Relaxed point defects in InScO6Sr4Se2Cu2 (P21/m)

Each is one defect in a periodic cell, named by the atoms that it adds and removes. Nearby atoms may have rearranged, and its site needn't be the most stable one. Unless it was free, the lattice is the bulk crystal's, which may come from another functional.

Cu in place of one Se atom (Cu17In8O48Sc8Se15Sr32, charge -3), loosely relaxed in r2SCAN:
128
Lattice="-11.6433 0 -0.0062 -5.8217 11.5784 -0.0031 0.0192 0 -15.7308" pbc="T T T"
Cu -4.386 5.867 -15.731
Cu -10.377 2.905 -15.53
Cu -12.753 3.111 -15.512
Cu -6.988 11.416 -15.522
Cu -16.251 11.503 -15.527
Se -5.841 1.447 -14.267
Se -8.67 4.385 -14.31
Se -2.929 4.38 -14.349
Se -11.643 7.18 -14.305
Se -5.831 7.299 -14.313
Se -14.491 10.104 -14.311
Se -8.761 10.083 -14.348
Cu -11.678 1.446 -14.154
Sr -2.909 1.437 -12.909
Sr -8.751 1.453 -12.813
Sr -11.617 4.375 -12.778
Sr -5.815 4.374 -12.812
Sr -14.539 7.24 -12.809
Sr -8.715 7.241 -12.8
Sr -11.633 10.107 -12.801
Sr -5.797 10.091 -12.78
In -11.687 1.441 -11.615
O -4.306 2.918 -11.421
O -4.348 5.783 -11.355
O -10.163 8.688 -11.354
O -10.144 11.549 -11.364
O -10.133 5.785 -11.262
O -15.95 8.682 -11.284
O -10.106 2.928 -11.165
O -7.267 2.93 -11.248
O -13.142 5.803 -11.196
O -7.281 5.791 -11.206
O -13.093 8.696 -11.234
O -7.31 8.688 -11.2
O -13.088 11.555 -11.185
O -15.931 11.54 -11.148
In -5.781 1.459 -10.954
O -1.481 2.948 -10.943
Sc -8.705 4.353 -10.861
Sc -2.928 4.351 -10.892
In -11.63 7.219 -10.895
In -5.808 7.256 -10.883
Sc -14.531 10.113 -10.856
Sc -8.749 10.121 -10.856
O -7.326 11.549 -10.893
Sr -8.932 1.468 -9.256
Sr -2.875 1.493 -9.251
Sr -11.536 3.933 -9.225
Sr -5.748 4.337 -9.187
Sr -14.668 7.195 -9.212
Sr -8.846 7.285 -9.21
Sr -11.582 10.077 -9.198
Sr -5.715 10.536 -9.216
O -5.486 1.588 -8.896
O -8.833 4.306 -8.888
O -3.178 4.381 -8.92
O -9.015 9.985 -8.894
O -14.666 10.072 -8.882
O -5.55 7.025 -8.825
O -11.396 7.481 -8.833
O -11.355 1.466 -8.736
O -11.883 4.381 -6.856
O -14.308 7.03 -6.852
O -11.904 10.429 -6.892
O -8.516 1.424 -6.777
O -2.705 1.405 -6.783
O -6.058 4.255 -6.843
O -8.485 7.199 -6.848
O -6.079 10.273 -6.849
Sr -5.887 1.454 -6.59
Sr -11.729 7.03 -6.552
Sr -8.612 4.316 -6.516
Sr -2.809 4.361 -6.543
Sr -5.906 7.239 -6.522
Sr -14.449 10.241 -6.516
Sr -8.61 10.166 -6.539
Sr -11.703 1.401 -6.41
Sc -14.535 7.22 -4.9
Sc -8.72 7.233 -4.89
Sc -8.696 1.449 -4.795
Sc -2.891 1.441 -4.806
In -5.819 4.321 -4.772
In -5.824 10.137 -4.751
In -11.641 10.152 -4.847
In -11.648 4.319 -4.744
O -10.16 5.81 -4.658
O -4.346 8.638 -4.733
O -4.345 5.801 -4.558
O -10.174 8.666 -4.637
O -10.133 0.009 -4.529
O -4.321 0.006 -4.495
O -10.148 2.866 -4.528
O -4.328 2.87 -4.509
O -13.127 8.676 -4.532
O -7.313 8.656 -4.5
O -7.291 2.872 -4.363
O -1.471 2.856 -4.376
O -13.126 5.813 -4.434
O -7.303 5.802 -4.438
O -7.287 0.021 -4.347
O -1.466 0.037 -4.341
Sr -5.822 7.211 -2.983
Sr -11.642 7.269 -3.003
Sr -5.8 1.436 -2.899
Sr -8.733 4.333 -2.913
Sr -2.907 4.327 -2.905
Sr -14.542 10.138 -2.932
Sr -8.736 10.142 -2.921
Sr -11.658 1.442 -2.75
Se -11.602 4.483 -1.653
Se -5.784 9.988 -1.679
Se -5.827 4.375 -1.466
Se -8.753 7.241 -1.514
Se -14.574 7.251 -1.515
Se -11.648 10.092 -1.484
Se -8.753 1.437 -1.378
Se -2.923 1.446 -1.352
Cu -13.097 5.774 -0.08
Cu -7.263 8.724 -0.097
Cu -7.277 2.899 -0.008
Cu -4.449 2.896 -0.008
Cu -10.184 5.751 -0.029
Cu -7.279 5.856 -0.005
Cu -13.097 8.629 -0.016
Cu -10.238 8.609 -0.007
Cu -16.021 8.74 -0.036
Cu -13.061 11.569 -0.009
Cu -10.264 11.57 -0.013

Cu in place of one Se atom (Cu17In8O48Sc8Se15Sr32, charge -2, atomic moments summing to 0.5 μB), relaxed in r2SCAN:
128
Lattice="-11.6433 0 -0.0062 -5.8217 11.5784 -0.0031 0.0192 0 -15.7308" pbc="T T T"
Cu -10.422 0.2 -15.73
Cu -1.223 0.173 -15.699
Cu -12.833 2.701 -15.735
Cu -4.428 2.891 -15.728
Cu -10.162 5.778 -15.733
Cu -10.156 8.681 -15.732
Cu -10.199 11.521 -15.731
Cu -10.391 2.726 -15.636
Se -5.789 7.21 -14.351
Se -5.817 1.431 -14.266
Se -8.711 4.342 -14.307
Se -2.809 4.252 -14.348
Se -11.661 7.247 -14.334
Se -8.703 10.118 -14.317
Se -14.609 10.233 -14.342
Cu -11.661 1.434 -14.022
Sr -2.913 1.412 -12.792
Sr -8.721 1.473 -12.759
Sr -11.6 4.351 -12.788
Sr -5.806 4.356 -12.806
Sr -14.538 7.245 -12.824
Sr -8.711 7.244 -12.798
Sr -11.63 10.134 -12.784
Sr -5.816 10.106 -12.799
In -11.662 1.436 -11.441
O -4.316 2.924 -11.381
O -4.341 5.789 -11.368
O -10.166 8.687 -11.359
O -10.138 5.781 -11.267
O -15.96 8.701 -11.34
O -13.093 8.7 -11.296
O -10.164 11.541 -11.269
O -7.262 2.934 -11.245
O -10.098 2.957 -11.167
O -13.126 5.792 -11.229
O -7.274 5.802 -11.207
O -7.293 8.71 -11.24
O -15.923 11.529 -11.092
O -13.085 11.56 -11.11
O -1.491 2.964 -10.99
In -5.786 1.468 -10.886
Sc -8.692 4.367 -10.864
Sc -2.928 4.369 -10.897
In -11.637 7.221 -10.931
In -5.8 7.265 -10.911
Sc -14.525 10.1 -10.853
O -7.351 11.542 -10.873
Sc -8.754 10.101 -10.827
Sr -8.948 1.512 -9.252
Sr -11.554 4.06 -9.252
Sr -2.859 1.542 -9.235
Sr -5.736 4.348 -9.174
Sr -14.658 7.234 -9.181
Sr -8.848 7.258 -9.183
Sr -11.589 10.022 -9.196
Sr -5.722 10.403 -9.238
O -11.422 1.515 -8.865
O -8.823 4.303 -8.89
O -3.151 4.388 -8.918
O -11.448 7.433 -8.852
O -14.643 9.908 -8.886
O -9.006 9.871 -8.871
O -5.496 1.7 -8.838
O -5.561 7.145 -8.844
O -11.879 4.444 -6.879
O -6.048 10.346 -6.874
O -11.884 10.388 -6.886
O -8.557 1.325 -6.811
O -2.69 1.334 -6.798
O -6.028 4.489 -6.829
O -14.347 7.046 -6.801
O -8.524 7.049 -6.811
Sr -5.89 1.402 -6.556
Sr -11.7 1.396 -6.52
Sr -8.604 4.39 -6.522
Sr -2.825 4.4 -6.537
Sr -11.73 7.076 -6.541
Sr -5.898 7.143 -6.526
Sr -14.441 10.206 -6.533
Sr -8.617 10.202 -6.537
Sc -8.721 7.224 -4.853
Sc -8.712 1.44 -4.836
Sc -2.887 1.441 -4.826
In -11.646 4.325 -4.783
In -5.816 4.339 -4.756
Sc -14.538 7.227 -4.844
In -11.641 10.137 -4.827
In -5.82 10.139 -4.794
O -10.155 2.869 -4.571
O -4.331 2.871 -4.558
O -10.166 5.803 -4.554
O -15.983 8.659 -4.631
O -10.165 8.661 -4.622
O -10.149 0.015 -4.497
O -4.328 0.01 -4.515
O -7.291 2.869 -4.457
O -4.336 5.807 -4.49
O -13.114 8.664 -4.502
O -7.298 8.659 -4.525
O -7.296 0.018 -4.379
O -1.473 0.023 -4.357
O -1.472 2.866 -4.429
O -13.117 5.807 -4.394
O -7.301 5.807 -4.365
Sr -11.637 7.242 -2.961
Sr -11.633 1.441 -2.897
Sr -5.813 1.438 -2.938
Sr -8.744 4.328 -2.927
Sr -2.9 4.328 -2.914
Sr -5.819 7.239 -2.944
Sr -14.557 10.14 -2.939
Sr -8.728 10.134 -2.938
Se -11.622 4.391 -1.517
Se -5.823 4.353 -1.462
Se -8.755 7.249 -1.503
Se -14.555 7.256 -1.49
Se -11.639 10.105 -1.496
Se -5.819 10.068 -1.527
Se -2.958 1.437 -1.431
Se -8.712 1.45 -1.444
Cu -7.28 2.89 -0.004
Cu -4.279 5.733 -0.01
Cu -13.107 5.781 -0.019
Cu -7.364 5.798 -0.005
Cu -16.002 8.693 -0.009
Cu -7.286 8.69 -0.004
Cu -13.163 8.757 -0.009
Cu -13.029 11.565 -0.008

Cu in place of one Se atom (Cu17In8O48Sc8Se15Sr32, charge -4, atomic moments summing to 0.5 μB), loosely relaxed in r2SCAN:
128
Lattice="-11.6433 0 -0.0062 -5.8217 11.5784 -0.0031 0.0192 0 -15.7308" pbc="T T T"
Cu -4.421 5.813 -15.728
Cu -7.209 5.869 -15.732
Cu -13.054 8.6 -15.736
Cu -6.904 11.467 -15.486
Cu -10.305 0.071 -15.402
Cu -10.183 2.637 -15.424
Cu -12.591 3.077 -15.444
Se -2.958 4.358 -14.357
Se -8.772 10.09 -14.37
Se -5.837 1.434 -14.271
Se -8.629 4.41 -14.327
Se -11.619 7.157 -14.301
Se -5.806 7.325 -14.313
Se -14.431 10.097 -14.309
Cu -11.678 1.432 -14.047
Sr -2.906 1.446 -12.912
Sr -8.728 1.443 -12.759
Sr -11.594 4.338 -12.775
Sr -5.801 4.375 -12.809
Sr -14.537 7.234 -12.824
Sr -8.707 7.258 -12.805
Sr -11.611 10.124 -12.783
Sr -5.783 10.12 -12.784
In -11.682 1.43 -11.522
O -4.299 2.925 -11.405
O -4.355 5.792 -11.327
O -15.94 8.692 -11.319
O -13.08 8.697 -11.266
O -10.162 8.688 -11.335
O -10.144 11.551 -11.289
O -10.088 2.948 -11.161
O -7.241 2.941 -11.242
O -13.142 5.8 -11.226
O -10.123 5.784 -11.24
O -7.276 5.812 -11.187
O -7.305 8.715 -11.234
O -15.902 11.533 -11.071
O -13.058 11.547 -11.063
In -5.767 1.472 -10.899
O -13.114 2.978 -10.938
Sc -8.685 4.357 -10.873
Sc -2.926 4.365 -10.892
In -11.635 7.207 -10.933
In -5.806 7.285 -10.903
Sc -14.516 10.098 -10.842
Sc -8.745 10.121 -10.817
O -7.333 11.546 -10.793
Sr -8.935 1.517 -9.25
Sr -2.858 1.557 -9.247
Sr -11.523 4.005 -9.232
Sr -5.746 4.355 -9.184
Sr -14.67 7.233 -9.194
Sr -8.857 7.27 -9.204
Sr -11.595 10.002 -9.208
Sr -5.697 10.462 -9.213
O -8.807 4.277 -8.893
O -3.177 4.381 -8.915
O -11.453 7.416 -8.851
O -14.65 9.9 -8.873
O -9.036 9.873 -8.863
O -11.357 1.514 -8.785
O -5.481 1.718 -8.846
O -5.576 7.164 -8.838
O -11.881 4.416 -6.865
O -11.913 10.404 -6.916
O -6.073 10.364 -6.861
O -8.542 1.341 -6.803
O -2.678 1.361 -6.797
O -6.05 4.506 -6.846
O -14.346 6.992 -6.839
O -8.551 7.02 -6.845
Sr -5.902 1.403 -6.561
Sr -11.743 7.033 -6.55
Sr -11.7 1.407 -6.452
Sr -8.621 4.371 -6.519
Sr -2.826 4.368 -6.538
Sr -5.926 7.163 -6.534
Sr -14.466 10.228 -6.522
Sr -8.611 10.233 -6.535
Sc -14.558 7.216 -4.89
Sc -8.746 7.221 -4.889
In -11.657 10.128 -4.864
Sc -8.72 1.442 -4.817
Sc -2.9 1.447 -4.81
In -5.832 4.346 -4.775
In -5.836 10.138 -4.768
In -11.663 4.317 -4.749
O -10.203 8.642 -4.656
O -4.369 8.632 -4.746
O -10.168 2.861 -4.567
O -4.357 2.872 -4.623
O -10.176 5.797 -4.597
O -7.342 8.663 -4.603
O -10.154 11.57 -4.587
O -10.14 0.001 -4.526
O -7.303 2.884 -4.483
O -4.348 5.799 -4.493
O -13.15 8.669 -4.547
O -7.291 0.014 -4.408
O -1.48 0.039 -4.353
O -1.493 2.868 -4.404
O -13.137 5.815 -4.444
O -7.32 5.814 -4.39
Sr -5.822 1.437 -2.959
Sr -5.837 7.221 -2.975
Sr -11.665 7.253 -2.987
Sr -8.75 4.339 -2.922
Sr -2.921 4.338 -2.9
Sr -14.558 10.131 -2.948
Sr -8.758 10.137 -2.947
Sr -11.674 1.442 -2.751
Se -5.822 10.021 -1.723
Se -8.687 1.442 -1.555
Se -11.631 4.46 -1.647
Se -3.022 1.429 -1.515
Se -5.852 4.341 -1.485
Se -14.593 7.258 -1.469
Se -8.755 7.263 -1.494
Se -11.676 10.101 -1.517
Cu -7.218 8.775 -0.098
Cu -7.293 0.023 -0.025
Cu -4.42 0.008 -0.01
Cu -7.343 2.801 -0.003
Cu -4.412 2.857 -0.032
Cu -13.063 5.695 -0.011
Cu -10.176 5.724 -0.035
Cu -10.291 8.681 -0.006
Cu -16.08 8.873 -0.007

Cu in place of one Sr atom (Cu17In8O48Sc8Se16Sr31, charge -1), loosely relaxed in r2SCAN:
128
Lattice="-11.6433 0 -0.0062 -5.8217 11.5784 -0.0031 0.0192 0 -15.7308" pbc="T T T"
Cu -10.167 0.004 -15.734
Cu -4.341 5.791 -15.729
Se -5.83 1.446 -14.31
Se -11.637 1.462 -14.319
Se -8.726 4.34 -14.305
Se -2.898 4.336 -14.317
Se -11.641 7.222 -14.32
Se -5.827 7.238 -14.309
Se -14.535 10.131 -14.313
Se -8.715 10.127 -14.311
Sr -8.743 1.447 -12.805
Sr -2.91 1.449 -12.821
Sr -5.86 4.339 -12.787
Sr -14.553 7.234 -12.829
Sr -8.746 7.236 -12.804
Sr -11.648 10.105 -12.806
Sr -5.827 10.157 -12.8
Sr -11.689 4.339 -12.661
O -10.153 2.87 -11.352
O -4.372 2.927 -11.372
O -10.154 5.811 -11.359
O -4.373 5.756 -11.38
O -15.991 11.557 -11.356
O -13.202 5.834 -11.252
O -15.998 8.698 -11.339
O -10.171 8.704 -11.348
O -10.177 11.562 -11.339
O -1.56 2.849 -11.246
O -13.117 8.704 -11.239
O -7.308 8.696 -11.219
O -13.129 11.565 -11.219
O -7.298 11.558 -11.231
O -7.35 2.93 -11.14
O -7.348 5.752 -11.14
In -5.836 1.462 -10.969
In -5.836 7.22 -10.968
In -11.656 1.487 -10.856
Sc -2.918 4.343 -10.872
In -11.655 7.194 -10.858
Sc -14.57 10.121 -10.94
Sc -8.748 10.139 -10.936
Sc -8.85 4.342 -10.841
Sr -8.843 1.368 -9.208
Sr -3.051 1.444 -9.241
Sr -5.769 4.342 -9.242
Sr -14.696 7.223 -9.249
Sr -8.844 7.3 -9.212
Sr -11.57 10.121 -9.231
Sr -5.747 10.142 -9.23
O -3.322 4.346 -8.952
O -14.716 10.111 -8.958
O -8.896 10.149 -8.954
O -5.586 1.484 -8.887
O -5.586 7.218 -8.885
O -11.357 1.079 -8.836
O -8.941 4.346 -8.832
O -11.361 7.604 -8.837
Cu -10.665 4.346 -8.154
O -12.047 4.36 -6.964
O -5.946 4.349 -6.852
O -6.052 9.989 -6.868
O -11.878 10.29 -6.873
O -8.457 1.374 -6.816
O -2.734 1.452 -6.831
O -14.384 7.218 -6.834
O -8.454 7.306 -6.819
Sr -5.866 1.388 -6.554
Sr -11.736 1.461 -6.567
Sr -2.877 4.344 -6.634
Sr -11.744 7.198 -6.57
Sr -8.608 10.101 -6.565
Sr -14.432 10.162 -6.568
Sr -5.866 7.289 -6.55
Sr -8.408 4.342 -6.402
Sc -8.693 1.431 -4.855
Sc -2.881 1.45 -4.855
In -11.631 4.341 -4.856
Sc -14.524 7.232 -4.857
Sc -8.693 7.252 -4.857
In -5.765 4.342 -4.754
In -11.636 10.144 -4.802
In -5.815 10.115 -4.794
O -10.156 0.017 -4.587
O -10.138 2.883 -4.619
O -10.138 5.8 -4.622
O -10.156 8.664 -4.587
O -4.32 0.023 -4.536
O -1.458 0.022 -4.454
O -4.305 2.871 -4.505
O -1.437 2.865 -4.45
O -4.305 5.812 -4.503
O -15.962 8.659 -4.538
O -13.101 8.661 -4.464
O -7.289 0.022 -4.358
O -7.274 2.879 -4.442
O -13.08 5.817 -4.445
O -7.276 5.803 -4.439
O -7.29 8.661 -4.362
Sr -11.624 1.443 -2.96
Sr -11.623 7.24 -2.959
Sr -5.797 1.445 -2.927
Sr -8.725 4.341 -2.937
Sr -2.871 4.34 -2.942
Sr -5.799 7.238 -2.926
Sr -14.546 10.12 -2.937
Sr -8.727 10.141 -2.936
Se -8.739 1.448 -1.485
Se -2.906 1.448 -1.468
Se -11.612 4.338 -1.506
Se -5.811 4.342 -1.474
Se -14.542 7.23 -1.468
Se -8.74 7.231 -1.485
Se -11.628 10.125 -1.474
Se -5.806 10.137 -1.469
Cu -4.358 0.003 -0.004
Cu -1.458 0 -0.002
Cu -13.084 2.915 -0.01
Cu -10.185 2.89 -0.008
Cu -7.294 2.901 -0.011
Cu -4.372 2.889 -0.002
Cu -13.071 5.741 -0.006
Cu -10.189 5.789 -0.005
Cu -7.285 5.78 -0.006
Cu -13.098 8.686 -0.007
Cu -10.188 8.675 -0.006
Cu -7.285 8.683 -0.009
Cu -4.364 8.682 -0.005
Cu -13.099 11.571 -0.013

Cu in place of one Sc atom (Cu17In8O48Sc7Se16Sr32, charge -2), relaxed in r2SCAN:
128
Lattice="-11.6433 0 -0.0062 -5.8217 11.5784 -0.0031 0.0192 0 -15.7308" pbc="T T T"
Cu -10.155 0.02 -15.727
Cu -4.335 0.002 -15.724
Cu -4.345 2.907 -15.725
Cu -4.353 5.773 -15.723
Cu -15.984 8.688 -15.734
Cu -10.164 8.666 -15.731
Se -8.718 4.346 -14.352
Se -11.63 1.453 -14.304
Se -5.82 1.456 -14.309
Se -2.875 4.339 -14.296
Se -11.633 7.231 -14.305
Se -5.822 7.232 -14.312
Se -14.525 10.142 -14.313
Se -8.707 10.115 -14.308
Sr -2.886 1.464 -12.798
Sr -14.53 7.217 -12.808
Sr -11.63 10.128 -12.813
Sr -5.807 10.132 -12.812
Sr -8.712 1.525 -12.709
Sr -11.558 4.339 -12.722
Sr -5.919 4.336 -12.723
Sr -8.716 7.156 -12.714
O -4.333 2.912 -11.35
O -4.338 5.763 -11.367
O -15.96 8.7 -11.394
O -10.137 11.555 -11.402
O -10.191 5.791 -11.254
O -13.114 8.7 -11.284
O -10.155 8.738 -11.312
O -15.974 11.518 -11.328
O -7.294 11.564 -11.269
O -10.188 2.888 -11.244
O -13.135 5.774 -11.159
O -7.268 8.745 -11.219
O -13.088 11.515 -11.205
O -7.258 2.884 -11.096
O -1.486 2.912 -11.139
O -7.264 5.797 -11.115
Cu -8.72 4.343 -11.027
In -11.634 1.42 -10.924
In -5.785 1.421 -10.932
Sc -2.94 4.343 -10.865
In -11.638 7.26 -10.925
In -5.79 7.258 -10.949
Sc -14.548 10.122 -10.888
Sc -8.725 10.134 -10.89
Sr -11.392 4.351 -9.286
Sr -5.888 4.364 -9.269
Sr -2.984 1.423 -9.199
Sr -8.806 1.845 -9.243
Sr -8.808 6.847 -9.246
Sr -14.643 7.25 -9.204
Sr -5.705 10.125 -9.213
Sr -11.52 10.151 -9.215
O -3.245 4.365 -8.92
O -5.545 7.295 -8.858
O -14.752 9.884 -8.926
O -8.916 10.369 -8.926
O -11.406 1.345 -8.84
O -5.52 1.315 -8.848
O -11.406 7.285 -8.84
O -8.942 4.346 -8.734
O -11.936 4.312 -6.908
O -6.042 4.321 -6.868
O -11.886 10.116 -6.873
O -6.065 10.088 -6.873
O -8.488 1.428 -6.808
O -2.692 1.537 -6.799
O -14.338 7.18 -6.803
O -8.495 7.286 -6.808
Sr -2.835 4.336 -6.592
Sr -8.615 10.079 -6.573
Sr -14.436 10.157 -6.576
Sr -5.89 1.445 -6.537
Sr -11.73 1.472 -6.537
Sr -11.731 7.24 -6.536
Sr -5.896 7.257 -6.538
Sr -8.612 4.333 -6.438
Sc -8.708 1.441 -4.843
Sc -2.889 1.459 -4.838
In -11.663 4.342 -4.832
In -5.816 4.342 -4.787
Sc -14.534 7.226 -4.841
Sc -8.709 7.243 -4.842
In -11.645 10.131 -4.792
In -5.824 10.13 -4.793
O -10.159 0.018 -4.574
O -4.336 0.023 -4.573
O -10.16 2.879 -4.585
O -10.162 5.805 -4.594
O -15.979 8.662 -4.562
O -10.158 8.665 -4.556
O -4.341 2.87 -4.519
O -4.343 5.813 -4.527
O -7.289 0.023 -4.402
O -1.471 0.025 -4.426
O -7.296 2.875 -4.406
O -1.467 2.868 -4.38
O -13.111 5.816 -4.395
O -7.298 5.809 -4.413
O -13.117 8.659 -4.423
O -7.29 8.661 -4.397
Sr -5.814 1.45 -2.927
Sr -11.634 1.451 -2.942
Sr -8.742 4.341 -2.922
Sr -2.909 4.341 -2.931
Sr -11.635 7.232 -2.941
Sr -5.814 7.234 -2.928
Sr -14.555 10.126 -2.946
Sr -8.733 10.138 -2.944
Se -8.744 1.442 -1.496
Se -2.915 1.444 -1.463
Se -11.626 4.342 -1.486
Se -5.811 4.338 -1.478
Se -14.565 7.237 -1.469
Se -8.742 7.244 -1.497
Se -11.629 10.13 -1.472
Se -5.807 10.136 -1.471
Cu -7.287 0.016 -0.003
Cu -13.082 2.912 -0.007
Cu -10.193 2.876 -0.005
Cu -7.291 2.884 -0.008
Cu -13.086 5.77 -0.008
Cu -10.197 5.815 -0.012
Cu -7.285 5.796 -0.015
Cu -13.108 8.681 -0.006
Cu -7.291 8.674 -0.002
Cu -7.283 11.575 -0.003

Cu in place of one Sc atom (Cu17In8O48Sc7Se16Sr32, charge -1, atomic moments summing to 1 μB), relaxed in r2SCAN:
128
Lattice="-11.6433 0 -0.0062 -5.8217 11.5784 -0.0031 0.0192 0 -15.7308" pbc="T T T"
Cu -10.167 0.002 -15.724
Cu -4.357 2.894 -15.731
Cu -13.047 5.78 -15.735
Cu -4.355 5.779 -15.731
Cu -10.16 8.685 -15.732
Se -8.718 4.342 -14.359
Se -5.822 1.445 -14.285
Se -11.644 1.451 -14.281
Se -2.876 4.334 -14.305
Se -11.631 7.249 -14.285
Se -5.819 7.245 -14.3
Se -14.523 10.134 -14.287
Se -8.712 10.122 -14.28
Sr -8.723 1.49 -12.766
Sr -2.89 1.452 -12.805
Sr -5.871 4.346 -12.792
Sr -11.586 4.351 -12.774
Sr -14.527 7.24 -12.815
Sr -8.723 7.2 -12.765
Sr -11.635 10.119 -12.795
Sr -5.813 10.128 -12.8
O -4.345 5.774 -11.404
O -10.157 11.555 -11.375
O -4.34 2.92 -11.322
O -10.119 5.741 -11.305
O -13.111 5.783 -11.261
O -15.978 8.701 -11.325
O -10.164 8.71 -11.262
O -15.98 11.556 -11.349
O -10.128 2.948 -11.233
O -7.314 2.947 -11.151
O -1.469 2.916 -11.178
O -7.319 5.742 -11.194
O -13.1 8.709 -11.172
O -7.282 8.71 -11.163
O -13.108 11.562 -11.198
O -7.286 11.561 -11.239
Cu -8.719 4.345 -11.113
In -5.81 1.464 -10.969
In -5.814 7.232 -10.954
In -11.62 1.458 -10.939
Sc -2.922 4.363 -10.904
In -11.619 7.23 -10.898
Sc -14.561 10.136 -10.869
Sc -8.732 10.136 -10.865
Sr -3.01 1.443 -9.205
Sr -8.778 1.811 -9.225
Sr -11.375 4.399 -9.234
Sr -5.868 4.412 -9.232
Sr -8.773 6.849 -9.221
Sr -14.688 7.219 -9.205
Sr -11.541 10.284 -9.231
Sr -5.715 10.265 -9.215
O -3.175 4.455 -8.957
O -11.399 1.301 -8.856
O -5.596 1.309 -8.876
O -5.621 7.002 -8.873
O -14.791 9.977 -8.917
O -8.931 10.423 -8.916
O -11.365 6.96 -8.844
O -8.875 4.359 -8.749
O -11.9 4.152 -6.875
O -11.883 9.902 -6.909
O -6.064 9.894 -6.898
O -8.492 1.551 -6.796
O -2.726 1.693 -6.816
O -5.996 4.15 -6.839
O -14.362 7.273 -6.807
O -8.518 7.362 -6.798
Sr -2.825 4.328 -6.599
Sr -8.629 10.011 -6.573
Sr -14.449 10.088 -6.56
Sr -11.726 1.596 -6.533
Sr -5.88 1.585 -6.53
Sr -11.714 7.302 -6.548
Sr -5.897 7.313 -6.539
Sr -8.605 4.286 -6.426
Sc -2.894 1.474 -4.86
Sc -8.707 1.442 -4.837
In -11.656 4.345 -4.797
In -5.804 4.343 -4.756
Sc -14.534 7.233 -4.837
Sc -8.71 7.242 -4.828
In -11.644 10.131 -4.834
In -5.825 10.131 -4.827
O -10.16 0.013 -4.598
O -4.339 0.025 -4.63
O -10.158 5.807 -4.58
O -1.472 0.029 -4.495
O -10.156 2.877 -4.524
O -4.336 5.817 -4.523
O -15.978 8.668 -4.532
O -10.154 8.672 -4.521
O -7.285 0.015 -4.442
O -7.294 2.874 -4.364
O -4.337 2.867 -4.442
O -13.109 5.819 -4.424
O -7.29 5.809 -4.441
O -13.117 8.664 -4.395
O -7.29 8.666 -4.37
O -1.467 2.867 -4.344
Sr -8.733 10.145 -2.959
Sr -11.639 1.437 -2.946
Sr -5.812 1.436 -2.928
Sr -8.736 4.339 -2.906
Sr -2.903 4.341 -2.918
Sr -11.636 7.244 -2.941
Sr -5.808 7.244 -2.927
Sr -14.554 10.125 -2.949
Se -8.751 1.429 -1.471
Se -2.917 1.438 -1.452
Se -11.618 4.349 -1.471
Se -5.817 4.341 -1.457
Se -14.555 7.233 -1.454
Se -8.744 7.248 -1.481
Se -11.628 10.133 -1.461
Se -5.812 10.137 -1.451
Cu -13.073 2.908 -0.019
Cu -10.212 2.861 -0.004
Cu -7.277 2.857 -0.015
Cu -10.202 5.835 -0.009
Cu -7.276 5.817 -0.017
Cu -15.99 8.691 -0.01
Cu -13.107 8.69 -0.016
Cu -7.3 8.683 -0.006
Cu -13.109 11.574 -0.011
Cu -10.176 11.574 -0.006
Cu -7.295 11.566 -0.012
